Relaxed structures: I41/amd Sn(100) on Fm-3m La(100)

7 cells of Sn(100) on 9 of La(100), with [013] along [011]; the film is strained by +0.1% and −4.7% in the plane and +1.9% along its normal. The learned potential PET-MAD placed the film on the substrate, for up to three pairs of terminations. DFT then relaxed up to 6 Å on each side of the interface, with the rest of the substrate held and the rest of the film rigid, and the same atoms of each slab alone.

The interface (La45Sn56), relaxed in r2SCAN+rVV10:
101
Lattice="-11.1469 0 0 -3.7156 -11.1469 0 0 0 35.84" pbc="T T F"
La -11.142 -7.452 7.006
La -7.427 -7.452 7.006
La -3.711 -7.452 7.006
La -11.142 -3.736 7.006
La -7.427 -3.736 7.006
La -3.711 -3.736 7.006
La -11.142 -0.02 7.006
La -7.427 -0.02 7.006
La -3.711 -0.02 7.006
La -12.998 -9.301 9.355
La -9.282 -9.301 9.355
La -5.566 -9.301 9.355
La -12.998 -5.585 9.355
La -9.282 -5.585 9.355
La -5.566 -5.585 9.355
La -9.282 -1.869 9.355
La -5.566 -1.869 9.355
La -1.851 -1.869 9.355
La -11.147 -7.431 12.072
La -7.431 -7.431 12.072
La -3.716 -7.431 12.072
La -11.147 -3.716 12.072
La -7.431 -3.716 12.072
La -3.716 -3.716 12.072
La -7.431 0 12.072
La -3.716 0 12.072
La 0 0 12.072
La -12.677 -5.584 14.484
La -9.484 -1.782 14.48
La -5.826 -1.839 14.55
La -2.25 -2.063 14.599
La -13.148 -9.3 14.734
La -5.297 -5.738 14.684
La -5.452 -9.459 14.816
La -8.985 -9.248 15.025
La -8.784 -5.305 15.049
La -10.982 -7.165 16.795
La -11.257 -3.166 17.024
La -11.791 -10.789 17.53
La -3.407 -4.375 17.486
La -7.082 -3 17.536
La -4.085 -0.858 17.532
La -4.418 -11.006 17.882
La -2.932 -7.793 17.965
La -6.633 -7.097 17.996
Sn -9.018 -9.243 18.409
Sn -9.275 -5.112 18.528
Sn -12.129 -5.421 19.585
Sn -9.561 -2.072 19.686
Sn -1.573 -2.292 19.934
Sn -11.377 -8.376 20.091
Sn -4.514 -2.789 20.184
Sn -6.676 -0.743 20.151
Sn -4.227 -5.917 20.302
Sn -7.09 -10.798 20.377
Sn -13.575 -10.282 20.352
Sn -4.987 -8.805 20.369
Sn -6.937 -4.612 20.351
Sn -8.465 -7.237 20.718
Sn -12.282 -4.618 22.448
Sn -10.084 -2.529 22.618
Sn -1.582 -1.052 22.944
Sn -10.717 -8.893 23.048
Sn -6.55 -1.311 23.038
Sn -12.904 -10.889 23.148
Sn -8.072 -10.435 23.1
Sn -4.834 -5.684 23.135
Sn -7.571 -4.111 23.141
Sn -3.847 -2.924 23.066
Sn -4.41 -9.354 23.166
Sn -13.366 -7.301 23.21
Sn -9.788 -6.077 23.165
Sn -6.987 -7.715 23.258
Sn -7.508 -10.769 26.072
Sn -13.491 -10.573 26.067
Sn -10.163 -9.176 26.072
Sn -4.998 -8.981 26.067
Sn -12.817 -7.584 26.072
Sn -7.652 -7.389 26.067
Sn -4.324 -5.991 26.072
Sn -10.306 -5.796 26.067
Sn -6.978 -4.399 26.072
Sn -1.813 -4.204 26.067
Sn -9.632 -2.807 26.072
Sn -4.467 -2.611 26.067
Sn -1.139 -1.214 26.072
Sn -7.121 -1.019 26.067
Sn -13.097 -10.761 29.034
Sn -7.893 -10.59 29.043
Sn -4.604 -9.169 29.034
Sn -10.547 -8.998 29.043
Sn -7.258 -7.577 29.034
Sn -13.201 -7.405 29.043
Sn -9.912 -5.984 29.034
Sn -4.708 -5.813 29.043
Sn -12.566 -4.392 29.034
Sn -7.362 -4.221 29.043
Sn -4.073 -2.799 29.034
Sn -10.016 -2.628 29.043
Sn -6.727 -1.207 29.034
Sn -1.523 -1.036 29.043

The strained slab of I41/amd Sn(100) alone (Sn56), relaxed in r2SCAN+rVV10:
56
Lattice="-11.1469 0 0 -3.7156 -11.1469 0 0 0 22.4" pbc="T T F"
Sn -7.425 -10.673 6.79
Sn -13.322 -10.534 6.783
Sn -10.079 -9.081 6.788
Sn -4.828 -8.941 6.782
Sn -12.733 -7.489 6.787
Sn -7.482 -7.348 6.781
Sn -4.24 -5.896 6.787
Sn -10.136 -5.756 6.782
Sn -6.894 -4.303 6.79
Sn -1.643 -4.164 6.785
Sn -9.549 -2.711 6.786
Sn -4.297 -2.571 6.781
Sn -1.056 -1.119 6.787
Sn -6.951 -0.979 6.781
Sn -13.099 -10.627 9.706
Sn -7.649 -10.582 9.711
Sn -10.303 -8.989 9.71
Sn -4.606 -9.034 9.704
Sn -12.957 -7.397 9.709
Sn -7.26 -7.441 9.704
Sn -9.914 -5.849 9.704
Sn -4.464 -5.804 9.709
Sn -1.421 -4.257 9.706
Sn -7.118 -4.212 9.711
Sn -4.075 -2.664 9.704
Sn -9.772 -2.62 9.709
Sn -6.73 -1.072 9.704
Sn -1.28 -1.028 9.709
Sn -7.383 -10.704 12.696
Sn -13.365 -10.509 12.691
Sn -10.037 -9.112 12.696
Sn -4.872 -8.917 12.691
Sn -12.691 -7.52 12.696
Sn -7.526 -7.324 12.691
Sn -4.198 -5.927 12.696
Sn -10.18 -5.732 12.691
Sn -6.852 -4.335 12.696
Sn -1.687 -4.14 12.691
Sn -9.506 -2.742 12.696
Sn -4.341 -2.547 12.691
Sn -1.013 -1.15 12.696
Sn -6.995 -0.955 12.691
Sn -12.971 -10.697 15.659
Sn -7.768 -10.526 15.668
Sn -4.478 -9.105 15.659
Sn -10.422 -8.934 15.668
Sn -7.132 -7.512 15.659
Sn -13.076 -7.341 15.668
Sn -9.786 -5.92 15.659
Sn -4.583 -5.749 15.668
Sn -12.44 -4.328 15.659
Sn -7.237 -4.157 15.668
Sn -3.947 -2.735 15.659
Sn -9.891 -2.564 15.668
Sn -6.601 -1.143 15.659
Sn -1.398 -0.972 15.668
